Relaxed crystal structures

CsAuS (Cmcm), relaxed in PBE:
{"group": "Cmcm", "cell": {"a": 7.135, "b": 8.63, "c": 7.088}, "sites": [["Cs", "4c", 0, 0.6299, 0.25], ["Au", "4a", 0, 0, 0], ["S", "4c", 0, 0.1755, 0.25]]}

Cs2ZnHfS4 (Fddd), relaxed in PBE:
{"group": "Fddd", "origin": 1, "cell": {"a": 5.922, "b": 14.583, "c": 25.64}, "sites": [["Cs", "16g", 0, 0, 0.3228], ["Zn", "8a", 0, 0, 0], ["Hf", "8b", 0, 0, 0.5], ["S", "32h", 0.2497, 0.0925, 0.0509]]}

Cs2CdHfS4 (Fddd), relaxed in PBE:
{"group": "Fddd", "origin": 1, "cell": {"a": 6.233, "b": 14.744, "c": 25.411}, "sites": [["Cs", "16g", 0, 0, 0.3219], ["Cd", "8a", 0, 0, 0], ["Hf", "8b", 0, 0, 0.5], ["S", "32h", 0.2725, 0.0949, 0.0527]]}

CsLuS2 (P63/mmc), relaxed in PBE:
{"group": "P6_3/mmc", "cell": {"a": 4.027, "c": 16.038}, "sites": [["Cs", "2c", "1/3", "2/3", 0.25], ["Lu", "2a", 0, 0, 0], ["S", "4f", "1/3", "2/3", 0.5897]]}

Cs2HfS3 (C2/m), relaxed in PBE:
{"group": "C2/m", "cell": {"a": 14.786, "b": 7.465, "c": 10.42, "beta": 125.19}, "sites": [["Cs", "4i", 0.1785, 0, 0.8014], ["Cs", "4i", 0.4219, 0, 0.6392], ["Hf", "4i", 0.1197, 0, 0.1799], ["S", "4i", 0.2952, 0, 0.2254], ["S", "4i", 0.1237, 0, 0.4081], ["S", "4g", 0, 0.2416, 0]]}

Cs4HfS4 (P-421c), relaxed in PBE:
{"group": "P-42_1c", "cell": {"a": 9.387, "c": 8.29}, "sites": [["Cs", "8e", 0.4147, 0.2046, 0.9595], ["Hf", "2a", 0, 0, 0], ["S", "8e", 0.0726, 0.202, 0.1599]]}
